Relaxed surfaces of Mn2B3 (Cmcm)

Miller indices refer to the conventional cell with roughly a = 2.9 Å, b = 17.9 Å, c = 3.0 Å. A slab's termination, or an adsorbate's site, needn't be the most stable one. Unless it was free, the lattice is the bulk crystal's, which may come from another functional.

A (131) slab (72 B and 48 Mn atoms), relaxed in r2SCAN:
120
Lattice="8.4588 0 0 1.0561 9.6653 0 0 0 25.2177" pbc="T T F"
B 1.588 1.444 7.242
B 5.818 1.444 7.242
B 1.617 8.173 7.318
B 5.847 8.173 7.318
Mn 3.642 1.97 7.375
Mn 7.872 1.97 7.375
B 4.733 5.346 7.431
B 8.962 5.346 7.431
Mn 3.644 9.013 7.609
Mn 7.874 9.013 7.609
B 0.528 0.156 7.657
B 4.758 0.156 7.657
Mn 2.551 6.212 7.711
Mn 6.781 6.212 7.711
B 4.713 7.003 7.738
B 8.942 7.003 7.738
Mn 1.522 3.525 7.846
Mn 5.751 3.525 7.846
B 3.632 4.161 7.931
B 7.862 4.161 7.931
B 3.713 0.633 9.127
B 7.943 0.633 9.127
B 3.693 7.466 9.204
B 7.923 7.466 9.204
B 2.616 4.672 9.345
B 6.846 4.672 9.345
Mn 1.567 1.253 9.389
Mn 5.796 1.253 9.389
Mn 1.552 8.276 9.561
Mn 5.782 8.276 9.561
Mn 4.738 5.513 9.715
Mn 8.967 5.513 9.715
B 3.706 9.094 9.842
B 7.935 9.094 9.842
Mn 3.676 2.853 9.851
Mn 7.906 2.853 9.851
B 2.627 6.308 9.95
B 6.856 6.308 9.95
B 1.556 3.438 10.059
B 5.785 3.438 10.059
B 2.644 9.637 11.144
B 6.874 9.637 11.144
Mn 3.701 0.576 11.339
Mn 7.93 0.576 11.339
B 1.58 6.778 11.256
B 5.809 6.778 11.256
B 0.505 3.969 11.376
B 4.735 3.969 11.376
Mn 3.682 7.577 11.539
Mn 7.911 7.577 11.539
Mn 2.633 4.801 11.68
Mn 6.862 4.801 11.68
B 1.583 8.413 11.842
B 5.812 8.413 11.842
Mn 1.567 2.144 11.87
Mn 5.796 2.144 11.87
B 4.747 5.603 11.963
B 8.977 5.603 11.963
B 3.684 2.734 12.073
B 7.914 2.734 12.073
B 4.751 8.952 13.145
B 8.98 8.952 13.145
B 3.688 6.083 13.255
B 7.917 6.083 13.255
Mn 2.639 9.542 13.348
Mn 6.868 9.542 13.348
B 2.622 3.273 13.376
B 6.852 3.273 13.376
Mn 1.573 6.886 13.538
Mn 5.802 6.886 13.538
Mn 0.524 4.109 13.679
Mn 4.753 4.109 13.679
B 3.7 7.718 13.841
B 7.93 7.718 13.841
Mn 3.678 1.445 13.879
Mn 7.908 1.445 13.879
B 2.626 4.908 13.962
B 6.855 4.908 13.962
B 1.561 2.049 14.073
B 5.791 2.049 14.073
B 2.65 8.249 15.159
B 6.879 8.249 15.159
B 1.578 5.378 15.268
B 5.808 5.378 15.268
B 0.5 2.592 15.376
B 4.729 2.592 15.376
Mn 4.759 8.833 15.367
Mn 8.988 8.833 15.367
Mn 3.697 6.173 15.503
Mn 7.926 6.173 15.503
Mn 2.653 3.41 15.657
Mn 6.883 3.41 15.657
Mn 1.583 0.767 15.828
Mn 5.812 0.767 15.828
B 1.589 7.014 15.873
B 5.819 7.014 15.873
B 0.512 4.22 16.013
B 4.741 4.22 16.013
B 3.665 1.388 16.09
B 7.895 1.388 16.09
B 4.803 7.525 17.286
B 9.032 7.525 17.286
Mn 2.683 8.161 17.372
Mn 6.913 8.161 17.372
B 3.722 4.683 17.48
B 7.952 4.683 17.48
Mn 1.654 5.474 17.507
Mn 5.884 5.474 17.507
B 2.621 1.865 17.561
B 6.851 1.865 17.561
Mn 0.561 2.673 17.608
Mn 4.791 2.673 17.608
Mn 3.737 0.05 17.842
Mn 7.966 0.05 17.842
B 3.702 6.34 17.787
B 7.932 6.34 17.787
B 2.588 3.513 17.9
B 6.818 3.513 17.9
B 1.561 0.577 17.976
B 5.79 0.577 17.976

A (111) slab (60 B and 40 Mn atoms), relaxed in r2SCAN with the first 34 atoms held:
100
Lattice="8.4588 0 0 -1.0606 9.19 0 0 0 24.3723" pbc="T T F"
B 2.624 6.236 10.721
B 6.853 6.236 10.721
Mn 0.526 7.111 10.84
Mn 4.756 7.111 10.84
B 2.633 7.959 10.931
B 6.863 7.959 10.931
B 3.694 2.297 11.341
B 7.924 2.297 11.341
Mn 1.584 2.922 11.419
Mn 5.814 2.922 11.419
Mn 3.686 4.558 11.596
Mn 7.915 4.558 11.596
B 1.576 5.184 11.673
B 5.805 5.184 11.673
B 1.576 8.711 12.083
B 5.805 8.711 12.083
Mn 0.514 0.369 12.174
Mn 4.743 0.369 12.174
B 2.646 1.244 12.293
B 6.875 1.244 12.293
B 0.507 5.992 12.821
B 4.737 5.992 12.821
Mn 2.639 6.867 12.94
Mn 6.869 6.867 12.94
B 0.517 7.715 13.031
B 4.746 7.715 13.031
B 1.578 2.052 13.442
B 5.807 2.052 13.442
Mn 3.697 2.678 13.519
Mn 7.926 2.678 13.519
Mn 1.569 4.314 13.696
Mn 5.799 4.314 13.696
B -0.541 4.939 13.774
B 3.689 4.939 13.774
B 3.734 2.845 7.228
B 7.963 2.845 7.228
Mn 1.545 3.417 7.267
Mn 5.774 3.417 7.267
Mn -0.566 5.016 7.356
Mn 3.663 5.016 7.356
B 1.61 5.627 7.549
B 5.839 5.627 7.549
B 2.682 0.027 7.944
B 6.911 0.027 7.944
B 2.652 1.708 7.907
B 6.881 1.708 7.907
Mn 0.483 0.907 8.048
Mn 4.712 0.907 8.048
B 0.497 6.494 8.507
B 4.727 6.494 8.507
Mn 2.575 7.353 8.696
Mn 6.805 7.353 8.696
B 0.489 8.209 8.665
B 4.718 8.209 8.665
B 1.61 2.495 9.256
B 5.84 2.495 9.256
Mn 3.687 3.156 9.368
Mn 7.917 3.156 9.368
Mn 1.555 4.784 9.527
Mn 5.785 4.784 9.527
B -0.545 5.447 9.544
B 3.684 5.447 9.544
B -0.539 8.935 9.943
B 3.69 8.935 9.943
Mn 2.625 0.618 10.11
Mn 6.855 0.618 10.11
B 0.539 1.474 10.207
B 4.769 1.474 10.207
Mn 2.636 0.105 14.239
Mn 6.865 0.105 14.239
B -0.544 8.47 14.178
B 3.685 8.47 14.178
B 0.523 1.009 14.418
B 4.753 1.009 14.418
B 2.617 5.748 14.923
B 6.847 5.748 14.923
Mn 0.546 6.638 14.97
Mn 4.776 6.638 14.97
B 2.614 7.5 15.138
B 6.844 7.5 15.138
B 3.741 1.822 15.678
B 7.97 1.822 15.678
Mn 1.63 2.435 15.653
Mn 5.859 2.435 15.653
Mn 3.715 4.087 15.798
Mn 7.945 4.087 15.798
B 1.571 4.713 15.963
B 5.8 4.713 15.963
Mn -0.467 9.046 16.336
Mn 3.763 9.046 16.336
B 2.653 0.759 16.426
B 6.883 0.759 16.426
B 1.598 8.265 16.478
B 5.827 8.265 16.478
B 0.485 5.561 16.974
B 4.714 5.561 16.974
Mn 2.672 6.394 17.041
Mn 6.902 6.394 17.041
B 0.472 7.204 17.166
B 4.702 7.204 17.166

A (170) slab (36 B and 24 Mn atoms, net moment 1.4 μB), relaxed in r2SCAN:
60
Lattice="2.992 0 0 0 13.8805 0 0 0 24.8657" pbc="T T F"
B 2.244 11.402 7.164
B 2.244 3.672 7.263
B 0.748 7.567 7.266
Mn 2.244 13.64 7.369
B 0.748 12.024 7.525
Mn 0.748 2.149 7.617
B 0.748 4.323 7.634
Mn 2.244 6.003 7.595
B 2.244 8.199 7.628
Mn 0.748 9.828 7.629
B 2.244 1.368 9.054
B 0.748 5.372 9.137
B 2.244 9.294 9.13
Mn 2.244 11.479 9.342
Mn 2.244 3.703 9.524
Mn 0.748 7.628 9.532
Mn 0.748 13.675 9.6
B 0.748 1.959 9.795
B 2.244 5.932 9.833
B 0.748 9.9 9.875
B 0.748 3.09 11.12
B 2.244 7.069 11.14
B 2.244 12.959 11.06
Mn 2.244 9.223 11.318
Mn 2.244 1.4 11.446
Mn 0.748 5.348 11.461
Mn 0.748 11.417 11.579
B 2.244 3.666 11.785
B 0.748 7.69 11.841
B 0.748 13.566 11.766
B 2.244 10.694 13.025
B 0.748 0.838 13.081
B 2.244 4.818 13.099
Mn 2.244 6.967 13.287
Mn 0.748 3.104 13.419
Mn 2.244 13.036 13.405
Mn 0.748 9.161 13.548
B 2.244 1.414 13.746
B 0.748 11.315 13.725
B 0.748 5.425 13.806
B 2.244 8.484 14.99
B 0.748 12.452 15.032
B 2.244 2.545 15.071
Mn 0.748 0.801 15.341
Mn 2.244 4.709 15.266
Mn 2.244 10.756 15.334
Mn 0.748 6.906 15.524
B 0.748 9.09 15.736
B 2.244 13.013 15.729
B 0.748 3.136 15.811
B 2.244 0.181 17.232
Mn 2.244 2.355 17.249
Mn 2.244 8.556 17.237
B 0.748 10.186 17.237
B 2.244 6.36 17.34
Mn 0.748 12.382 17.271
Mn 0.748 4.744 17.497
B 0.748 0.832 17.603
B 2.244 10.817 17.6
B 0.748 6.982 17.702

A (151) slab (72 B and 48 Mn atoms), relaxed in r2SCAN:
120
Lattice="8.4588 0 0 3.1727 10.551 0 0 0 24.7124" pbc="T T F"
B 2.626 5.254 7.195
B 6.856 5.254 7.195
Mn 3.612 3.398 7.28
Mn 7.841 3.398 7.28
B 1.575 4.017 7.61
B 5.805 4.017 7.61
Mn 4.674 6.048 7.639
Mn 8.904 6.048 7.639
B 3.751 8.021 7.607
B 7.981 8.021 7.607
B 2.604 6.807 7.809
B 6.833 6.807 7.809
B 1.653 0.334 8.074
B 5.882 0.334 8.074
Mn 5.778 8.791 8.052
Mn 10.007 8.791 8.052
B 3.727 9.565 8.242
B 7.956 9.565 8.242
Mn 3.683 0.81 8.351
Mn 7.912 0.81 8.351
Mn 1.563 2.291 8.954
Mn 5.793 2.291 8.954
B 4.736 4.206 8.969
B 8.966 4.206 8.969
B 5.816 6.976 9.341
B 10.045 6.976 9.341
B 3.685 2.846 9.391
B 7.914 2.846 9.391
Mn 2.612 4.955 9.462
Mn 6.842 4.955 9.462
Mn 3.677 7.703 9.843
Mn 7.906 7.703 9.843
B 6.892 9.768 9.789
B 11.122 9.768 9.789
B 4.746 5.7 9.859
B 8.976 5.7 9.859
Mn 4.741 10.324 10.149
Mn 8.971 10.324 10.149
B 5.825 8.449 10.264
B 10.054 8.449 10.264
B 2.61 3.103 10.761
B 6.84 3.103 10.761
Mn 3.679 1.228 10.925
Mn 7.909 1.228 10.925
B 1.56 1.767 11.202
B 5.79 1.767 11.202
Mn 4.75 3.873 11.245
Mn 8.979 3.873 11.245
B 3.69 5.901 11.217
B 7.919 5.901 11.217
B 4.766 8.73 11.646
B 8.995 8.73 11.646
B 2.633 4.605 11.675
B 6.863 4.605 11.675
Mn 5.799 6.635 11.656
Mn 10.028 6.635 11.656
Mn 6.876 9.279 11.949
Mn 11.105 9.279 11.949
B 3.699 7.394 12.106
B 7.928 7.394 12.106
B 4.74 2.043 12.606
B 8.969 2.043 12.606
Mn 1.563 0.158 12.763
Mn 5.793 0.158 12.763
B 1.576 4.832 13.038
B 5.805 4.832 13.038
B 3.673 0.707 13.066
B 7.902 0.707 13.066
Mn 2.64 2.802 13.056
Mn 6.87 2.802 13.056
B 4.749 3.536 13.495
B 8.978 3.536 13.495
Mn 3.689 5.564 13.468
Mn 7.918 5.564 13.468
B 2.649 7.67 13.51
B 6.879 7.67 13.51
Mn 4.759 8.209 13.788
Mn 8.989 8.209 13.788
B 5.829 6.334 13.951
B 10.058 6.334 13.951
B 2.614 0.988 14.449
B 6.843 0.988 14.449
Mn 6.87 9.664 14.563
Mn 11.1 9.664 14.563
Mn 0.533 1.734 14.87
Mn 4.762 1.734 14.87
B 3.693 3.737 14.854
B 7.922 3.737 14.854
B 4.719 10.22 14.923
B 8.948 10.22 14.923
Mn 1.597 4.482 15.251
Mn 5.826 4.482 15.251
B 4.754 6.591 15.321
B 8.983 6.591 15.321
B 2.623 2.461 15.372
B 6.852 2.461 15.372
B 3.703 5.231 15.744
B 7.932 5.231 15.744
Mn 2.646 7.146 15.758
Mn 6.876 7.146 15.758
Mn 4.756 8.627 16.362
Mn 8.985 8.627 16.362
B 3.655 10.423 16.471
B 7.885 10.423 16.471
B 6.786 9.103 16.638
B 11.016 9.103 16.638
Mn 2.661 0.646 16.661
Mn 6.89 0.646 16.661
B 1.606 2.63 16.904
B 5.835 2.63 16.904
B 0.458 1.416 17.105
B 4.687 1.416 17.105
Mn 3.765 3.389 17.073
Mn 7.994 3.389 17.073
B 2.634 5.42 17.103
B 6.863 5.42 17.103
Mn 4.827 6.039 17.432
Mn 9.057 6.039 17.432
B 1.583 4.183 17.517
B 5.813 4.183 17.517
